Relaxed structures: Fm-3m YSe(100) on P6/mmm BaAg5(10-10)

8 cells of YSe(100) on 5 of BaAg5(10-10), with [001] along [1-210]; the film is strained by +1.5% and −1.1% in the plane and +0.2% along its normal. The learned potential PET-MAD placed the film on the substrate, for up to three pairs of terminations. DFT then relaxed up to 6 Å on each side of the interface, with the rest of the substrate held and the rest of the film rigid, and the same atoms of each slab alone.

The interface (75 Ag, 15 Ba, 40 Se and 40 Y atoms), relaxed in r2SCAN+rVV10:
170
Lattice="0 5.8249 0 -22.703 0 0 0 0 40.96" pbc="T T F"
Ba -22.699 2.912 6.736
Ba -18.159 2.912 6.736
Ba -13.618 2.912 6.736
Ba -9.078 2.912 6.736
Ba -4.537 2.912 6.736
Ag -20.437 5.824 6.896
Ag -15.896 5.824 6.896
Ag -11.356 5.824 6.896
Ag -6.815 5.824 6.896
Ag -2.275 5.824 6.896
Ag -18.166 0.003 8.556
Ag -13.626 0.003 8.556
Ag -9.085 0.003 8.556
Ag -4.545 0.003 8.556
Ag -0.004 0.003 8.556
Ag -20.435 1.476 9.327
Ag -15.895 1.476 9.327
Ag -11.354 1.476 9.327
Ag -6.813 1.476 9.327
Ag -2.273 1.476 9.327
Ag -20.434 4.35 9.332
Ag -15.894 4.35 9.332
Ag -11.353 4.35 9.332
Ag -6.813 4.35 9.332
Ag -2.272 4.35 9.332
Ag -18.165 2.913 10.139
Ag -13.624 2.913 10.139
Ag -9.084 2.913 10.139
Ag -4.543 2.913 10.139
Ag -0.002 2.913 10.139
Ba -18.162 0 11.846
Ba -13.622 0 11.846
Ba -9.081 0 11.846
Ba -4.541 0 11.846
Ba 0 0 11.846
Ag -20.433 2.913 11.846
Ag -15.892 2.913 11.846
Ag -11.352 2.913 11.846
Ag -6.811 2.913 11.846
Ag -2.27 2.913 11.846
Ag -18.162 2.913 13.528
Ag -13.622 2.913 13.528
Ag -9.081 2.913 13.528
Ag -4.541 2.913 13.528
Ag 0 2.913 13.528
Ag -20.433 1.456 14.368
Ag -15.892 1.456 14.368
Ag -11.352 1.456 14.368
Ag -6.811 1.456 14.368
Ag -2.27 1.456 14.368
Ag -20.433 4.369 14.368
Ag -15.892 4.369 14.368
Ag -11.352 4.369 14.368
Ag -6.811 4.369 14.368
Ag -2.27 4.369 14.368
Ag -18.162 0 15.209
Ag -13.622 0 15.209
Ag -9.081 0 15.209
Ag -4.541 0 15.209
Ag 0 0 15.209
Ag -6.81 0.059 16.84
Ag -11.358 0.024 16.875
Ag -2.263 0.023 16.876
Ba -22.655 2.886 16.889
Ba -18.162 2.858 16.936
Ba -13.669 2.887 16.889
Ba -9.098 2.879 16.858
Ba -4.522 2.88 16.857
Ag -20.439 5.751 16.924
Ag -15.884 5.752 16.924
Ag -9.053 0 18.67
Ag -4.566 0.002 18.673
Ag -18.16 5.696 18.783
Ag -13.587 5.785 18.832
Ag -0.03 5.784 18.831
Ag -11.346 4.3 19.215
Ag -2.273 4.298 19.217
Ag -6.808 4.392 19.161
Ag -20.448 1.302 19.44
Ag -15.872 1.303 19.441
Ag -6.811 1.513 19.402
Ag -11.218 1.405 19.475
Ag -2.398 1.404 19.474
Ag -20.439 4.202 19.483
Ag -15.882 4.202 19.481
Ag -13.537 2.766 20.019
Ag -0.079 2.765 20.02
Ag -9.039 3.091 20.022
Ag -4.579 3.086 20.021
Ag -18.16 2.678 20.092
Y -18.153 5.247 21.826
Y -12.551 5.011 21.939
Y -1.051 5.017 21.935
Y -6.8 4.64 22.083
Y -20.943 2.214 22.359
Y -15.363 2.211 22.363
Se -6.8 1.743 22.608
Y -9.669 1.851 22.585
Y -3.931 1.855 22.584
Se -9.679 4.804 22.596
Se -3.922 4.808 22.596
Se -20.936 5.121 22.59
Se -15.37 5.118 22.589
Se -12.499 2.05 22.653
Se -1.103 2.055 22.654
Se -18.153 2.235 22.76
Se -6.8 4.791 25.315
Se -12.484 4.921 25.323
Se -1.117 4.923 25.324
Se -9.64 1.937 25.449
Se -3.961 1.939 25.449
Se -20.988 2.082 25.383
Se -15.316 2.081 25.384
Se -18.152 5.001 25.361
Y -6.801 1.878 25.451
Y -12.482 2.008 25.481
Y -1.12 2.01 25.482
Y -18.152 2.081 25.53
Y -9.646 4.85 25.454
Y -3.955 4.851 25.455
Y -20.982 4.995 25.462
Y -15.322 4.994 25.462
Y -20.989 2.01 28.325
Se -18.151 2.01 28.325
Y -15.313 2.01 28.325
Se -12.475 2.01 28.325
Y -9.638 2.01 28.325
Se -6.8 2.01 28.325
Y -3.962 2.01 28.325
Se -1.124 2.01 28.325
Se -20.989 4.922 28.325
Y -18.151 4.922 28.325
Se -15.313 4.922 28.325
Y -12.475 4.922 28.325
Se -9.638 4.922 28.325
Y -6.8 4.922 28.325
Se -3.962 4.922 28.325
Y -1.124 4.922 28.325
Se -20.99 2.009 31.114
Se -15.314 2.009 31.114
Se -9.638 2.009 31.114
Se -3.963 2.009 31.114
Se -18.152 4.922 31.114
Se -12.476 4.922 31.114
Se -6.801 4.922 31.114
Se -1.125 4.922 31.114
Y -18.151 2.008 31.26
Y -12.476 2.008 31.26
Y -6.8 2.008 31.26
Y -1.124 2.008 31.26
Y -20.989 4.92 31.26
Y -15.314 4.92 31.26
Y -9.638 4.92 31.26
Y -3.962 4.92 31.26
Y -20.991 2.011 33.835
Y -15.316 2.011 33.835
Y -9.64 2.011 33.835
Y -3.964 2.011 33.835
Y -18.154 4.924 33.835
Y -12.478 4.924 33.835
Y -6.802 4.924 33.835
Y -1.126 4.924 33.835
Se -18.154 2.012 34.233
Se -12.478 2.012 34.233
Se -6.803 2.012 34.233
Se -1.127 2.012 34.233
Se -20.992 4.924 34.233
Se -15.316 4.924 34.233
Se -9.64 4.924 34.233
Se -3.965 4.924 34.233

The strained slab of Fm-3m YSe(100) alone (40 Se and 40 Y atoms), relaxed in r2SCAN+rVV10:
80
Lattice="0 5.8249 0 -22.703 0 0 0 0 25.6" pbc="T T F"
Se -18.147 1.952 6.789
Se -12.472 1.952 6.789
Se -6.796 1.952 6.789
Se -1.12 1.952 6.789
Se -20.985 4.864 6.789
Se -15.309 4.864 6.789
Se -9.634 4.864 6.789
Se -3.958 4.864 6.789
Y -20.985 1.952 7.272
Y -15.309 1.951 7.272
Y -9.634 1.952 7.272
Y -3.958 1.952 7.272
Y -18.147 4.864 7.272
Y -12.472 4.864 7.272
Y -6.796 4.864 7.272
Y -1.12 4.864 7.272
Y -18.146 1.951 9.771
Y -12.471 1.951 9.771
Y -6.795 1.951 9.771
Y -1.119 1.951 9.771
Y -20.984 4.864 9.771
Y -15.309 4.864 9.771
Y -9.633 4.864 9.771
Y -3.957 4.864 9.771
Se -20.984 1.951 10.018
Se -15.309 1.951 10.018
Se -9.633 1.951 10.018
Se -3.957 1.951 10.018
Se -18.146 4.863 10.018
Se -12.471 4.863 10.018
Se -6.795 4.864 10.018
Se -1.119 4.863 10.018
Y -20.983 1.951 12.806
Se -18.145 1.951 12.806
Y -15.308 1.951 12.806
Se -12.47 1.951 12.806
Y -9.632 1.951 12.806
Se -6.794 1.951 12.806
Y -3.956 1.951 12.806
Se -1.118 1.951 12.806
Se -20.983 4.864 12.806
Y -18.145 4.864 12.806
Se -15.308 4.864 12.806
Y -12.47 4.864 12.806
Se -9.632 4.864 12.806
Y -6.794 4.864 12.806
Se -3.956 4.864 12.806
Y -1.118 4.864 12.806
Se -20.984 1.951 15.596
Se -15.308 1.951 15.596
Se -9.633 1.951 15.596
Se -3.957 1.951 15.596
Se -18.146 4.863 15.596
Se -12.47 4.863 15.596
Se -6.795 4.863 15.596
Se -1.119 4.863 15.596
Y -18.146 1.949 15.742
Y -12.47 1.949 15.742
Y -6.794 1.949 15.742
Y -1.118 1.949 15.742
Y -20.983 4.862 15.742
Y -15.308 4.862 15.742
Y -9.632 4.862 15.742
Y -3.956 4.862 15.742
Y -20.986 1.953 18.317
Y -15.31 1.953 18.317
Y -9.634 1.953 18.317
Y -3.958 1.953 18.317
Y -18.148 4.865 18.317
Y -12.472 4.865 18.317
Y -6.796 4.865 18.317
Y -1.121 4.865 18.317
Se -18.148 1.953 18.715
Se -12.473 1.953 18.715
Se -6.797 1.953 18.715
Se -1.121 1.953 18.715
Se -20.986 4.866 18.715
Se -15.31 4.866 18.715
Se -9.635 4.866 18.715
Se -3.959 4.866 18.715

The interface (75 Ag, 15 Ba, 40 Se and 40 Y atoms), relaxed in r2SCAN+rVV10:
170
Lattice="0 5.8249 0 -22.703 0 0 0 0 40.96" pbc="T T F"
Ag -18.167 0.002 6.572
Ag -13.627 0.002 6.572
Ag -9.086 0.002 6.572
Ag -4.546 0.002 6.572
Ag -0.005 0.002 6.572
Ag -20.436 1.421 7.321
Ag -15.896 1.421 7.321
Ag -11.355 1.421 7.321
Ag -6.814 1.421 7.321
Ag -2.274 1.421 7.321
Ag -20.436 4.408 7.32
Ag -15.896 4.408 7.32
Ag -11.355 4.408 7.32
Ag -6.814 4.408 7.32
Ag -2.274 4.408 7.32
Ag -18.167 2.915 7.917
Ag -13.626 2.915 7.917
Ag -9.086 2.915 7.917
Ag -4.545 2.915 7.917
Ag -0.004 2.915 7.917
Ba -18.169 0 9.762
Ba -13.628 0 9.762
Ba -9.088 0 9.762
Ba -4.547 0 9.762
Ba -0.006 0 9.762
Ag -20.434 2.914 9.755
Ag -15.894 2.914 9.755
Ag -11.353 2.914 9.755
Ag -6.812 2.914 9.755
Ag -2.272 2.914 9.755
Ag -18.162 2.913 11.426
Ag -13.622 2.913 11.426
Ag -9.081 2.913 11.426
Ag -4.541 2.913 11.426
Ag 0 2.913 11.426
Ag -20.433 1.456 12.267
Ag -15.892 1.456 12.267
Ag -11.352 1.456 12.267
Ag -6.811 1.456 12.267
Ag -2.27 1.456 12.267
Ag -20.433 4.369 12.267
Ag -15.892 4.369 12.267
Ag -11.352 4.369 12.267
Ag -6.811 4.369 12.267
Ag -2.27 4.369 12.267
Ag -18.162 0 13.108
Ag -13.622 0 13.108
Ag -9.081 0 13.108
Ag -4.541 0 13.108
Ag 0 0 13.108
Ag -20.433 0 14.789
Ag -15.892 0 14.789
Ag -11.352 0 14.789
Ag -6.811 0 14.789
Ag -2.27 0 14.789
Ba -18.162 2.913 14.789
Ba -13.622 2.913 14.789
Ba -9.081 2.913 14.789
Ba -4.541 2.913 14.789
Ba 0 2.913 14.789
Ag -22.701 0.001 16.444
Ag -4.542 0 16.445
Ag -13.622 5.818 16.444
Ag -18.166 5.821 16.452
Ag -9.077 5.821 16.452
Ag -15.905 1.403 17.339
Ag -11.338 1.401 17.339
Ag -20.446 1.466 17.313
Ag -6.795 1.463 17.315
Ag -2.27 1.505 17.275
Ag -15.886 4.32 17.28
Ag -11.356 4.318 17.278
Ag -20.418 4.386 17.338
Ag -6.825 4.383 17.337
Ag -2.27 4.419 17.34
Ag -13.621 2.757 18.129
Ag -18.169 2.867 18.125
Ag -9.073 2.86 18.125
Ag -22.7 3.018 18.133
Ag -4.543 3.014 18.133
Ba -4.536 0.159 19.746
Ba -0.002 0.165 19.745
Ba -13.619 5.583 19.741
Ba -9.098 5.747 19.764
Ba -18.142 5.757 19.765
Ag -2.269 2.717 19.858
Ag -20.443 2.83 19.898
Ag -6.8 2.835 19.899
Ag -15.891 3.048 19.856
Ag -11.351 3.05 19.854
Se -16.512 1.245 22.635
Se -10.765 1.246 22.63
Se -2.288 4.473 22.596
Se -19.262 4.511 22.712
Se -8.014 4.512 22.717
Se -22.187 1.188 22.788
Se -5.087 1.19 22.786
Se -13.637 4.541 22.804
Y -19.384 1.635 22.892
Y -7.892 1.636 22.893
Y -2.285 1.592 22.873
Y -13.64 1.66 22.948
Y -22.101 4.065 22.909
Y -16.429 4.121 22.869
Y -10.844 4.121 22.869
Y -5.178 4.067 22.909
Y -2.286 4.287 25.549
Y -22.145 1.428 25.626
Y -16.469 1.432 25.562
Y -10.805 1.432 25.56
Y -5.13 1.427 25.625
Y -19.321 4.296 25.591
Y -13.638 4.29 25.635
Y -7.954 4.296 25.593
Se -19.307 1.383 25.706
Se -13.637 1.383 25.724
Se -7.968 1.383 25.706
Se -2.286 1.373 25.703
Se -22.156 4.337 25.709
Se -16.48 4.346 25.701
Se -10.796 4.346 25.701
Se -5.119 4.336 25.709
Se -22.151 1.403 28.545
Y -19.313 1.403 28.545
Se -16.475 1.403 28.545
Y -13.637 1.403 28.545
Se -10.799 1.403 28.545
Y -7.962 1.403 28.545
Se -5.124 1.403 28.545
Y -2.286 1.403 28.545
Y -22.151 4.316 28.545
Se -19.313 4.316 28.545
Y -16.475 4.316 28.545
Se -13.637 4.316 28.545
Y -10.799 4.316 28.545
Se -7.962 4.316 28.545
Y -5.124 4.316 28.545
Se -2.286 4.316 28.545
Se -19.314 1.403 31.335
Se -13.638 1.403 31.335
Se -7.962 1.403 31.335
Se -2.287 1.403 31.335
Se -22.152 4.315 31.335
Se -16.476 4.315 31.335
Se -10.8 4.315 31.335
Se -5.124 4.315 31.335
Y -22.151 1.401 31.481
Y -16.475 1.401 31.481
Y -10.8 1.401 31.481
Y -5.124 1.401 31.481
Y -19.313 4.314 31.481
Y -13.637 4.314 31.481
Y -7.962 4.314 31.481
Y -2.286 4.314 31.481
Y -19.315 1.405 34.056
Y -13.64 1.405 34.056
Y -7.964 1.405 34.056
Y -2.288 1.405 34.056
Y -22.153 4.317 34.056
Y -16.477 4.317 34.056
Y -10.802 4.317 34.056
Y -5.126 4.317 34.056
Se -22.154 1.405 34.454
Se -16.478 1.405 34.454
Se -10.802 1.405 34.454
Se -5.126 1.405 34.454
Se -19.316 4.318 34.454
Se -13.64 4.318 34.454
Se -7.964 4.318 34.454
Se -2.289 4.318 34.454
